Relaxed surfaces of NdWN3 (Pca21)

Miller indices refer to the conventional cell with roughly a = 5.6 Å, b = 5.6 Å, c = 16.0 Å. A slab's termination, or an adsorbate's site, needn't be the most stable one. Unless it was free, the lattice is the bulk crystal's, which may come from another functional.

A (010) slab (48 N, 16 Nd and 16 W atoms), relaxed in r2SCAN:
80
Lattice="5.6455 0 0 0 15.9363 0 0 0 26.3718" pbc="T T F"
N 0.391 1.116 8.019
N 0.386 4.914 8.001
N 2.432 9.084 8.019
N 2.437 12.882 8.001
N 4.23 6.995 8.769
N 4.238 14.964 8.769
Nd 1.418 6.997 8.868
Nd 1.405 14.965 8.868
W 4.576 1.008 9.044
W 4.574 5.036 9.032
W 3.893 8.977 9.044
W 3.894 13.004 9.032
Nd 1.65 3.029 9.061
N 4.075 3.012 9.083
Nd 1.173 10.997 9.061
N 4.393 10.98 9.083
N 2.508 0.793 10.117
N 2.512 5.206 10.115
N 0.315 8.761 10.117
N 0.31 13.174 10.115
N 5.349 0.89 10.704
N 5.372 5.139 10.684
N 3.119 8.858 10.704
N 3.096 13.107 10.684
N 1.36 3.001 11.478
N 1.463 10.969 11.478
W 1.645 1.145 11.74
W 1.177 9.114 11.74
Nd 4.525 3.057 11.809
W 1.641 5.133 11.772
Nd 4.298 7.041 11.774
Nd 3.943 11.025 11.809
W 1.182 13.101 11.772
Nd 4.17 15.009 11.774
N 1.411 6.982 12.103
N 1.411 14.951 12.103
N 3.077 1.23 12.931
N 3.063 4.749 12.94
N 5.391 9.198 12.931
N 5.405 12.717 12.94
N 0.255 1.23 13.441
N 0.24 4.749 13.432
N 2.568 9.198 13.441
N 2.583 12.717 13.432
N 4.234 6.982 14.269
N 4.234 14.951 14.269
W 4.468 1.145 14.632
Nd 1.702 3.057 14.562
W 4.463 5.133 14.599
Nd 1.475 7.041 14.598
W 4 9.114 14.632
Nd 1.121 11.025 14.562
W 4.005 13.101 14.599
Nd 1.347 15.009 14.598
N 4.183 3.001 14.893
N 4.285 10.969 14.893
N 2.526 0.89 15.667
N 2.55 5.139 15.688
N 0.296 8.858 15.667
N 0.273 13.107 15.688
N 5.331 0.793 16.255
N 5.335 5.206 16.257
N 3.137 8.761 16.255
N 3.133 13.174 16.257
W 1.753 1.008 17.327
N 1.253 3.012 17.289
Nd 4.473 3.029 17.311
W 1.751 5.036 17.339
W 1.07 8.977 17.327
N 1.57 10.98 17.289
Nd 3.995 10.997 17.311
W 1.072 13.004 17.339
Nd 4.24 6.997 17.504
Nd 4.228 14.965 17.504
N 1.408 6.995 17.602
N 1.415 14.964 17.602
N 3.214 1.116 18.353
N 3.208 4.914 18.371
N 5.254 9.084 18.353
N 5.26 12.882 18.371

A (111) slab (72 N, 24 Nd and 24 W atoms), relaxed in r2SCAN with the first 44 atoms held:
120
Lattice="7.9689 0 0 3.9694 16.4268 0 0 0 26.8894" pbc="T T F"
N 9.954 15.143 11.335
Nd 5.902 8.613 11.39
Nd 9.878 8.611 11.399
N 5.958 2.228 11.625
N 3.723 0.416 11.72
N 4.252 10.37 11.91
N 7.688 10.881 12.042
W 4.129 2.222 12.062
W 8.105 2.22 12.071
N 4.199 4.406 12.146
Nd 5.787 12.517 12.208
N 1.971 2.606 12.286
Nd 9.724 12.506 12.254
N 7.656 4.278 12.66
N 5.954 6.586 12.71
N 7.69 14.209 12.876
W 4.155 6.08 12.985
N 4.257 14.726 13.002
N 1.969 5.936 13.116
W 8.064 6.062 13.058
N 8.215 8.267 13.171
Nd 6.029 16.313 13.446
Nd 10.005 16.311 13.454
N 3.73 8.145 13.659
W 3.834 10.024 13.71
W 7.809 10.022 13.719
N 9.968 10.466 13.702
N 7.686 1.679 13.822
N 4.25 2.191 13.946
N 5.981 9.821 14.107
N 4.282 12.116 14.159
Nd 2.214 3.725 14.524
N 9.969 13.794 14.536
Nd 6.152 3.713 14.57
W 3.874 13.878 14.647
N 7.739 11.988 14.673
W 7.783 13.86 14.72
N 4.249 5.521 14.777
N 7.682 6.036 14.908
N 8.208 15.998 15.097
N 5.984 14.176 15.2
Nd 1.933 7.647 15.256
Nd 5.909 7.645 15.264
N 1.988 1.262 15.491
N 6.681 2.537 7.595
N 1.97 2.72 7.695
N 5.379 2.758 7.697
N 8.001 11.702 8.141
W 8.219 3.466 8.203
N 3.922 11.862 8.173
W 3.734 3.357 8.299
N 7.915 5.27 8.259
Nd 5.976 13.084 8.6
Nd 9.993 13.195 8.645
N 3.727 5.148 8.75
N 1.924 7.267 8.875
N 11.558 15.34 8.981
N 8.14 15.75 9.111
W 8.124 7.051 9.198
N 5.869 6.95 9.323
W 4.024 7.092 9.295
N 4.077 9.073 9.303
Nd 5.97 0.86 9.5
Nd 2.054 0.764 9.609
N 7.784 8.983 9.693
W 3.971 10.873 9.711
W 7.987 10.891 9.753
N 3.643 2.6 9.968
N 8.18 3.128 10.03
N 5.937 11.346 10.02
N 9.928 10.885 10.201
N 8.234 13.088 10.344
N 5.953 14.744 10.632
Nd 6.201 4.75 10.663
N 3.679 12.997 10.685
W 7.871 14.867 10.739
Nd 2.131 4.713 10.798
W 3.798 14.871 10.756
N 8.205 6.389 10.909
N 3.631 6.925 11.068
N 0.303 0.535 11.265
N 11.718 15.824 15.654
N 8.164 9.226 15.756
W 8.102 1.271 15.934
N 3.765 9.917 15.949
W 4.077 1.223 15.983
Nd 9.842 11.597 15.992
N 5.979 1.592 16.105
N 8.193 3.404 16.052
Nd 5.758 11.583 16.222
N 3.753 3.262 16.474
N 2.013 5.519 16.582
N 3.694 13.093 16.748
N 8.29 13.825 16.857
N 6.009 5.042 16.958
W 4.007 5.101 16.951
W 8.071 5.102 16.955
N 4.079 7.259 17.307
Nd 10.099 15.405 17.344
Nd 5.943 15.305 17.364
W 7.955 9.104 17.538
W 3.873 9.389 17.694
N 8.038 11.123 17.723
N 3.729 0.742 17.772
N 8.13 1.307 17.819
N 7.972 7.135 17.78
N 6.031 9.065 17.782
Nd 2.097 2.743 18.12
Nd 6.223 2.827 18.068
N 9.965 8.996 18.119
W 8.03 12.83 18.378
N 4.136 10.999 18.536
W 3.75 13.066 18.609
N 8.219 4.417 18.671
Nd 2.1 6.679 18.746
Nd 5.887 6.759 18.71
N 6.227 13.16 18.705
N 3.782 4.822 18.8
N 4.055 14.851 18.788
N 9.865 13.106 19.077
